Relaxed structures: amorphous C60B30H10 at 1.807 g/cm³

A learned potential made each cell by melting and quenching, and DFT then relaxed it at 0 K.

A cell of the glass, at a fixed density (33 B, 66 C and 11 H atoms), relaxed in r2SCAN+rVV10:
110
Lattice="10.2169 0 0 0 10.2169 0 0 0 10.2169" pbc="T T T"
B 10.168 9.137 0.007
C 5.534 0.503 0.207
B 0.993 3.383 0.253
C 6.582 9.732 0.271
B 7.996 6.441 0.38
H 1.68 10.028 0.357
C 1.762 4.686 0.499
C 9.759 2.838 0.638
C 4.001 6.416 0.64
B 0.92 1.718 0.747
C 5.306 6.952 0.675
C 9.937 7.771 0.701
C 0.675 0.08 0.782
B 9.568 4.463 0.834
B 8.35 8.122 0.866
C 3.396 1.676 1.043
C 7.575 9.441 1.228
B 4.767 1.038 1.454
C 2.627 4.583 1.615
C 3.591 5.646 1.783
B 7.931 0.419 1.935
C 6.098 6.826 1.875
C 7.566 6.762 1.875
C 2.172 2.036 1.96
B 9.209 2.667 2.102
B 0.025 7.577 2.151
C 0.826 9.995 2.24
C 9.833 4.923 2.29
C 8.17 1.682 2.504
C 2.588 3.416 2.561
B 1.733 0.817 2.923
C 9.851 6.28 2.934
C 0.493 8.821 2.89
C 9.623 3.794 3.031
C 4.22 5.821 3.01
C 4.987 0.708 3.058
C 5.444 6.539 3.101
C 8.333 6.604 3.069
H 4.684 9.866 3.136
H 4.16 1.278 3.487
B 7.32 1.971 3.718
C 3.033 3.628 3.893
H 6.8 10.191 3.974
C 6.179 0.906 4.073
H 2.803 9.646 4.056
B 3.73 4.991 4.199
C 2.174 0.31 4.309
C 6.114 6.747 4.34
C 0.746 8.683 4.29
B 9.074 4.017 4.425
B 0.321 6.208 4.367
B 7.609 6.785 4.432
C 7.923 2.998 4.74
H 0.114 0.401 4.969
C 3.169 2.672 5.011
C 0.963 7.479 4.954
B 3.139 1.135 5.13
C 0.964 9.925 5.087
C 9.979 5.011 5.232
C 4.07 5.691 5.541
B 6.143 0.752 5.631
B 5.351 6.537 5.637
C 8.233 6.797 5.873
C 8.055 2.437 5.997
B 9.652 6.239 6.183
H 5.223 9.181 6.249
C 3.693 0.532 6.441
C 7.435 1.213 6.386
C 3.078 2.998 6.376
C 2.987 5.64 6.367
C 1.368 7.717 6.428
B 0.018 4.17 6.466
B 0.924 9.234 6.508
C 5.09 0.014 6.594
B 2.362 4.285 6.761
H 3 9.97 6.819
B 9.2 2.927 6.859
C 5.97 6.875 7.02
B 2.662 6.999 7.016
C 7.481 6.951 7.041
B 3.519 1.815 7.309
C 0.463 6.727 7.321
C 8.034 0.408 7.362
C 1.112 4.108 7.649
C 9.467 0.678 7.69
C 0.043 9.69 7.669
C 9.921 1.972 7.759
C 5.624 0.121 7.951
B 7.002 9.748 8.141
C 5.198 7.096 8.167
B 0.968 2.667 8.301
B 1.138 5.5 8.261
C 3.642 7.304 8.265
B 8.328 7.257 8.304
C 9.954 7.37 8.456
H 3.562 8.381 8.535
C 10.092 8.81 8.704
C 3.909 1.594 8.802
C 5.014 0.753 9.069
H 8.655 4.913 9.065
C 6.784 8.808 9.355
B 5.892 7.433 9.524
C 1.732 2.318 9.592
B 3.059 6.562 9.624
C 7.596 7.591 9.591
C 1.664 5.815 9.741
C 3.095 1.963 9.893
B 10.16 6.567 9.859
H 9.184 2.421 10.029
C 8.963 5.37 10.013

A cell of the glass, at a fixed density (33 B, 66 C and 11 H atoms), relaxed in r2SCAN+rVV10:
110
Lattice="10.2169 0 0 0 10.2169 0 0 0 10.2169" pbc="T T T"
C 3.707 7.119 0.083
H 6.242 4.682 0.289
H 4.612 7.711 0.281
B 7.984 1.273 0.384
C 6.272 3.62 0.593
H 0.386 0.605 0.849
C 8.05 10.005 0.801
B 3.63 10.152 0.765
C 4.335 1.311 0.924
C 8.77 2.525 0.904
C 2.37 3.432 0.905
C 9.248 5.703 0.941
C 8.693 7.009 0.927
B 2.754 7.227 1.316
H 1.684 7.764 1.27
B 7.661 3.54 1.352
B 2.975 2.066 1.566
C 1.598 4.267 1.841
C 0.462 0.996 1.874
B 5.401 3.501 1.894
C 9.858 2.393 2.018
C 7.88 9.341 2.003
C 4.613 2.169 2.165
C 0.259 3.81 2.276
C 9.454 5.018 2.292
B 8.209 7.808 2.301
B 2.996 10.055 2.346
C 1.932 1.079 2.368
C 8.025 4.497 2.635
C 3.175 6.497 2.618
B 4.412 5.741 2.728
C 5.505 4.818 2.799
B 2.039 5.378 2.782
H 7.379 9.903 2.8
C 10.045 0.04 2.924
B 6.951 5.577 2.863
B 4.368 1.317 3.341
C 9.125 2.235 3.293
C 7.088 7.082 3.304
B 10 6.131 3.373
H 3.056 7.21 3.442
C 9.454 7.614 3.493
B 0.204 8.858 3.523
B 1.284 3.924 3.552
B 8.159 3.321 3.736
B 9.173 0.875 3.892
B 1.688 1.338 3.921
B 3.704 10.17 4.016
C 1.02 5.476 4.101
C 1.866 2.781 4.408
B 5.812 5.079 4.374
C 6.384 7.562 4.466
C 1.438 8.898 4.563
C 1.993 0.055 4.767
C 7.225 2.925 4.894
C 5.498 6.504 4.956
B 8.901 8.076 4.976
C 8.219 0.544 5.084
B 1.965 6.235 5.103
C 6.176 3.821 5.173
C 2.067 7.807 5.18
C 7.242 1.543 5.402
C 2.746 2.949 5.441
B 6.57 8.87 5.416
B 0.206 4.897 5.485
C 3.105 0.346 5.62
C 3.635 4.138 5.637
C 3.318 5.524 5.56
C 4.27 6.658 5.589
B 3.535 8.042 5.6
C 4.104 9.488 5.629
C 8.154 9.354 5.652
C 4.949 3.454 5.804
B 5.914 1.088 5.99
C 4.791 2.092 6.086
C 9.359 5.726 6.083
C 8.965 7.054 6.127
C 3.342 1.743 6.177
C 5.486 9.734 6.202
H 0.098 2.781 6.525
C 0.434 3.81 6.689
C 8.214 9.007 7.196
B 9.613 4.921 7.332
C 8.712 7.658 7.367
B 5.492 0.243 7.657
B 1.597 3.968 7.698
H 2.567 9.078 7.683
B 3.177 1.744 7.805
C 2.033 5.37 8.076
C 7.817 9.706 8.333
C 6.847 0.57 8.402
C 2.417 6.492 8.396
C 2.347 2.802 8.542
C 4.217 0.787 8.601
C 8.857 6.955 8.646
H 5.98 3.276 8.652
C 9.284 5.592 8.692
C 2.942 8.876 8.685
H 9.524 2.859 8.855
C 2.99 7.545 9.074
C 6.982 1.516 9.429
C 3.542 9.919 9.394
C 6.035 2.697 9.584
B 4.864 1.689 9.739
B 8.191 9.126 9.741
C 2.327 3.135 9.846
B 9.331 3.407 9.899
C 8.564 7.64 9.868
C 9.425 4.957 9.963
H 4.027 6.073 10.209

A cell of the glass, at a fixed density (33 B, 66 C and 11 H atoms), relaxed in r2SCAN+rVV10:
110
Lattice="10.2169 0 0 0 10.2169 0 0 0 10.2169" pbc="T T T"
B 6.557 2.854 0.093
C 8.921 8.612 0.234
H 4.522 10.046 0.307
C 7.668 7.804 0.397
C 3.743 9.249 0.387
C 4.173 4.524 0.487
B 2.432 10.132 0.498
C 3.144 5.485 0.627
B 4.937 6.186 0.662
C 9.946 1.101 0.783
C 8.46 1.335 0.903
C 1.022 7.387 1.092
B 9.848 7.979 1.334
C 6.224 3.258 1.526
H 7.503 6.067 1.571
B 5.173 4.351 1.662
C 7.607 7.171 1.733
B 4.004 8.577 1.831
C 1.887 0.385 1.863
C 0.557 0.896 1.946
B 3.161 6.412 1.888
C 4.857 7.167 2.018
C 1.963 7.334 2.134
B 7.857 1.529 2.363
C 8.926 7.454 2.411
C 6.719 2.534 2.608
B 6.325 7.241 2.686
C 2.802 0.461 2.932
B 9.846 0.78 3.034
C 4.848 4.927 3.019
C 4.19 6.175 3.11
C 3.836 9.612 3.103
H 4.827 10.074 3.3
H 2.16 2.408 3.605
B 1.618 7.595 3.613
C 8.571 0.845 3.75
C 9.191 7.266 3.753
H 8.032 10.102 3.857
C 2.765 1.567 3.957
H 3.804 1.94 4.033
B 6.046 2.878 3.951
C 5.324 4.235 4.212
C 6.622 7.05 4.191
C 0.262 7.491 4.289
H 6.315 4.75 4.387
B 4.071 6.96 4.443
H 0.528 1.561 4.635
B 3.344 9.113 4.61
B 8.047 6.854 4.708
C 2.735 7.693 4.746
C 8.719 1.596 5.084
C 6.189 1.941 5.082
C 5.532 7.012 5.078
C 10.01 1.954 5.347
B 2.488 1.149 5.516
B 4.632 4.528 5.586
H 2.297 4.705 5.61
C 6.057 0.814 5.674
B 0.539 7.247 5.766
C 2.981 9.957 5.872
B 7.53 1.784 6.075
C 3.218 5.085 6.06
C 8.479 6.227 6.083
C 2.008 7.632 6.17
H 9.456 9.951 6.335
C 0.494 2.591 6.435
C 5.573 6.572 6.417
B 3.116 6.626 6.516
C 1.831 2.128 6.556
C 9.708 6.535 6.647
B 6.445 10.117 6.65
C 7.693 5.162 6.658
C 2.033 9.051 6.75
C 6.308 5.356 6.766
H 1.047 9.483 6.921
C 10.066 3.702 7.134
B 8.454 3.851 7.09
C 5.379 4.245 7.061
C 4.458 7.115 7.211
B 3.852 4.366 7.305
B 9.048 9.856 7.444
C 7.582 2.559 7.526
C 6.158 9.089 7.62
B 3.208 9.692 7.587
B 4.677 8.673 7.711
B 2.654 2.267 7.851
B 6.106 3.091 7.87
C 0.572 4.655 7.89
C 0.007 5.993 7.93
C 8.479 8.57 8.042
C 7.119 8.387 8.339
C 2.626 0.774 8.384
C 3.151 3.588 8.539
C 9.136 0.667 8.643
C 8.195 1.802 8.691
C 4.466 7.278 8.685
B 1.898 4.554 8.756
C 0.196 6.859 9.005
B 9.42 7.971 9.065
C 5.472 3.013 9.249
B 3.819 8.508 9.229
C 1.746 0.564 9.443
C 4.261 3.626 9.54
C 6.768 7.583 9.54
B 0.254 0.893 9.565
C 5.535 6.917 9.651
C 2.061 5.579 9.903
C 7.814 2.094 10.005
C 1.122 6.603 10.084
B 8.973 10.202 10.162

A cell of the glass, at a fixed density (33 B, 66 C and 11 H atoms), relaxed in r2SCAN+rVV10:
110
Lattice="10.2169 0 0 0 10.2169 0 0 0 10.2169" pbc="T T T"
C 7.519 1.223 0.036
C 1.132 2.204 -0.001
B 6.173 3.344 0.09
C 0.115 4.511 0.121
H 9.865 9.39 0.291
C 2.199 10.018 0.26
B 1.847 8.546 0.721
C 3.286 4.344 0.786
B 9.516 6.621 0.832
C 4.237 1.27 0.977
C 8.071 8.823 1.112
B 6.692 0.67 1.237
C 1.884 2.362 1.164
C 0.84 4.805 1.339
B 2.695 0.961 1.434
C 5.97 4.073 1.399
C 8.504 7.542 1.539
H 8.825 3.577 1.593
C 5.32 1.114 1.788
B 1.962 3.854 1.814
B 4.492 4.172 1.792
C 7.198 9.592 1.821
C 0.259 6.018 1.958
C 1.58 8.28 2.282
C 8.362 4.104 2.432
C 6.871 4.096 2.456
B 9.005 5.543 2.514
C 8.141 6.804 2.653
H 6.777 9.182 2.729
H 5.105 0.929 2.846
C 0.877 7.13 2.826
C 2.422 0.453 2.928
H 6.08 7.206 3.13
C 1.939 9.313 3.214
C 2.526 4.019 3.307
C 4.006 4.189 3.292
C 7.045 7.03 3.621
B 8.952 3.828 3.916
B 6.347 3.908 3.939
C 2.393 1.258 4.095
C 0.392 7.193 4.17
H 7.265 7.907 4.246
B 2.636 2.776 4.323
H 6.939 6.178 4.295
C 4.899 4.127 4.387
B 1.569 4.537 4.497
H 9.907 6.429 4.482
C 7.587 3.296 4.633
C 0.065 4.035 4.603
C 1.711 9.16 4.689
H 9.267 0.111 4.895
H 4.749 6.548 5.083
C 0.671 8.192 5.072
H 2.648 8.779 5.159
B 1.864 0.446 5.303
C 7.712 2.23 5.53
C 8.903 9.679 5.703
C 2.857 3.408 5.79
B 10.052 3.361 5.918
B 4.315 3.996 5.854
C 2.294 5.024 5.855
B 6.84 1.06 6.081
B 5.188 6.919 6.124
C 7.623 9.904 6.186
C 8.865 2.428 6.312
B 9.924 8.605 6.257
C 1.795 1.006 6.744
B 1.934 2.576 6.703
B 2.497 6.295 6.899
C 6.366 6.411 6.937
C 4.492 8.048 6.925
C 5.659 1.307 7.034
B 1.272 4.839 7.048
B 6.878 8.822 6.968
C 0.764 3.436 7.232
C 5.059 4.118 7.25
C 5.34 9.094 7.191
C 3.235 7.626 7.426
B 6.412 4.977 7.457
C 7.243 7.382 7.467
C 5.049 0.219 7.687
C 8.858 2.081 7.748
B 5.347 2.651 7.693
C 10.096 8.445 7.793
C 1.341 6.032 7.949
B 10.187 10.024 7.895
C 1.321 0.539 7.965
C 9.028 0.752 8.347
B 10.064 2.947 8.328
C 7.69 4.604 8.267
B 0.934 7.434 8.428
C 8.127 7.039 8.496
B 8.02 3.132 8.594
B 4.385 4.122 8.738
C 2.821 8.182 8.675
C 4.279 0.357 8.893
C 8.418 5.667 8.872
B 8.978 8.245 8.916
C 5.052 2.712 9.26
B 2.191 5.904 9.268
B 3.206 9.58 9.313
B 1.511 0.845 9.502
C 8.458 0.397 9.559
C 4.478 1.485 9.748
C 0.303 3.249 9.726
C 3.298 4.829 9.709
C 1.969 7.478 9.724
C 7.375 2.525 9.834
C 9.428 5.568 9.904
C 8.829 9.275 10.124

A cell of the glass, at a fixed density (33 B, 66 C and 11 H atoms), relaxed in r2SCAN+rVV10:
110
Lattice="10.2169 0 0 0 10.2169 0 0 0 10.2169" pbc="T T T"
C 2.593 8.578 0.148
C 1.234 3.477 0.203
B 2.812 3.585 0.335
B 9.148 6.977 0.293
C 2.456 0.795 0.371
H 7.542 7.945 0.435
C 8.109 2.32 0.473
C 1.83 9.769 0.461
B 0.306 9.411 0.626
B 1.499 7.644 0.739
B 9.467 1.671 0.909
C 4.666 6.644 0.929
C 5.665 2.323 0.979
C 9.372 0.117 1.101
C 6.964 1.729 1.083
B 2.037 2.051 1.154
C 0.551 2.464 1.242
B 9.34 4.667 1.245
C 4.211 5.371 1.28
C 0.478 3.939 1.459
B 7.427 8.486 1.523
C 3.551 4.352 1.64
C 8.182 9.862 1.643
B 3.389 2.86 1.877
C 9.122 6.566 1.915
C 7.166 0.636 2.01
C 4.757 2.106 2.013
H 1.142 4.329 2.233
C 1.513 7.148 2.235
C 5.108 7.332 2.202
C 8.716 5.338 2.446
C 6.257 8.056 2.47
B 0.085 6.908 2.885
C 6.343 0.531 3.126
C 5.108 1.253 3.098
C 2.501 6.913 3.203
B 4.104 6.788 3.319
H 6.425 3.947 3.722
H 8.779 3.751 3.821
C 8.485 4.817 3.843
C 6.588 8.458 3.906
B 4.005 0.854 3.963
C 6.967 4.834 4.06
C 6.684 9.792 4.238
C 0.201 6.598 4.432
C 6.293 5.919 4.489
C 4.798 6.064 4.532
H 3.06 4.301 4.562
B 1.797 6.639 4.59
C 2.941 0.718 4.876
B 7.012 7.26 4.856
B 9.453 5.454 4.971
B 3.594 4.963 5.425
B 9.636 7.521 5.414
C 2.008 10.033 5.369
B 3.7 1.784 5.532
H 7.417 2.827 5.597
B 7.062 0.106 5.717
C 2.671 6.418 5.822
B 4.195 6.648 5.84
C 1.274 9.21 5.888
C 8.138 7.394 5.974
C 8.219 2.395 6.209
C 8.233 1.004 6.314
C 0.248 8.374 6.426
C 9.325 4.983 6.532
C 4.276 2.622 6.6
C 4.136 4.088 6.736
H 4.131 9.811 6.789
B 9.233 3.404 6.88
B 8.225 6.049 6.911
H 0.9 1.103 7.018
B 6.135 9.81 7.068
B 2.093 6.514 7.196
C 5.017 6.597 7.217
B 8.151 8.396 7.216
B 9.331 0.363 7.295
B 5.186 5.024 7.515
B 0.153 5.784 7.496
C 0.72 7.274 7.48
C 4.723 0.122 7.571
C 4.406 1.633 7.609
C 9.544 9.016 7.559
C 0.217 1.328 7.877
C 10.184 2.773 7.922
B 6.294 7.191 7.864
C 6.812 8.663 7.934
C 2.453 5.383 8.213
C 3.696 4.518 8.264
C 6.467 4.777 8.369
C 1.134 4.946 8.389
C 7.341 5.967 8.373
B 4.235 6.229 8.537
C 0.346 8.333 8.601
H 1.203 9.013 8.579
H 0.752 0.938 8.746
C 3.866 1.988 8.893
B 4.101 9.795 8.946
B 0.686 3.614 8.957
H 6.898 9.024 8.971
C 6.594 3.701 9.24
C 3.826 3.401 9.338
C 8.328 5.952 9.531
C 3.472 0.831 9.6
C 3.82 8.481 9.717
C 4.353 7.09 9.84
B 5.352 3.128 9.907
C 7.844 3.512 9.923
C 8.591 4.718 10.107
C 0.1 7.943 10.11

A cell of the glass, at a fixed density (33 B, 66 C and 11 H atoms), relaxed in r2SCAN+rVV10:
110
Lattice="10.2169 0 0 0 10.2169 0 0 0 10.2169" pbc="T T T"
C 0.867 0.065 0.237
C 1.428 7.974 0.162
B 7.921 8.619 0.236
C 8.441 0.853 0.377
B 2.907 2.706 0.425
B 5.166 4.102 0.692
C 6.021 5.385 0.659
C 3.597 1.359 0.819
H 1.712 0.138 0.905
B 8.99 2.24 0.977
C 2.294 5.261 1.001
C 7.861 9.926 1.02
C 2.997 4.05 1.246
B 8.029 7.206 1.358
C 1.899 7.865 1.485
C 5.573 6.285 1.628
C 4.223 4.329 2.045
C 9.129 6.438 1.972
B 2.402 6.47 2.016
B 6.458 7.472 1.976
C 4.154 1.059 2.095
H 4.587 0.065 2.175
C 4.445 5.826 2.34
B 7.28 9.865 2.419
C 9.392 2.275 2.457
C 9.859 5.578 2.481
H 0.946 9.587 2.547
C 1.694 8.796 2.646
C 6.209 8.745 2.73
C 4.271 1.89 3.23
B 0.145 3.186 3.228
C 0.363 4.669 3.23
B 4.047 3.415 3.328
B 3.724 6.694 3.415
C 7.839 0.494 3.542
C 8.965 1.373 3.488
C 2.12 6.374 3.621
B 1.246 7.648 3.738
B 2.758 9.112 3.732
C 5.289 8.911 3.752
C 4.045 8.158 4.077
C 5.024 1.404 4.349
C 1.359 5.21 4.257
B 5.728 0.017 4.394
H 1.812 0.821 4.456
C 0.485 2.5 4.598
C 9.664 1.563 4.732
C 3.781 4.124 4.746
C 0.081 7.409 4.704
C 7.207 0.261 4.776
B 3.868 5.648 4.801
C 2.411 10.198 4.786
B 2.205 4.062 4.944
B 0.108 5.877 5.049
H 9.582 9.332 5.158
C 9.479 8.264 5.371
C 5.313 2.119 5.517
C 1.355 2.977 5.62
C 3.944 7.995 5.646
B 4.555 3.391 5.905
H 9 4.225 6.026
C 9.223 5.293 5.959
C 7.628 0.677 6.083
B 9.134 1.115 6.061
H 5.315 6.4 6.149
C 4.218 6.572 6.069
C 2.804 10.188 6.1
B 6.459 1.751 6.423
B 8.613 7.727 6.552
C 3.557 8.967 6.553
C 8.474 6.169 6.686
H 9.748 2.683 6.914
B 2.378 1.048 7.133
B 1.059 2.578 7.07
C 9.97 1.604 7.238
C 4.526 3.825 7.419
H 7.714 5.754 7.357
C 3.542 6.158 7.371
B 7.302 10.043 7.42
C 8.007 8.662 7.64
C 3.481 4.795 7.831
C 6.433 2.186 7.92
B 3.767 8.577 8.066
C 3.081 7.182 8.244
C 6.279 0.693 8.287
H 7.392 2.575 8.29
C 5.323 3.138 8.352
C 1.228 3.301 8.501
C 2.69 1.309 8.599
C 9.527 1.591 8.595
B 2.224 4.487 8.729
C 8.094 8.119 8.97
C 5.258 0.368 9.164
C 8.894 0.523 9.244
C 2.234 2.46 9.242
B 9.324 9.194 9.155
C 4.377 9.351 9.289
B 10.081 2.846 9.402
B 2.102 6.951 9.44
B 3.518 0.448 9.624
C 5.117 3.077 9.789
C 2.033 5.477 9.886
B 7.877 6.988 9.853
C 0.552 9.067 9.913
B 4.879 1.605 10.092
C 8.083 4.518 10.055
B 10.165 1.22 10.185
C 8.902 3.57 10.16
C 7.271 5.608 10.197
H 4.57 8.737 10.177
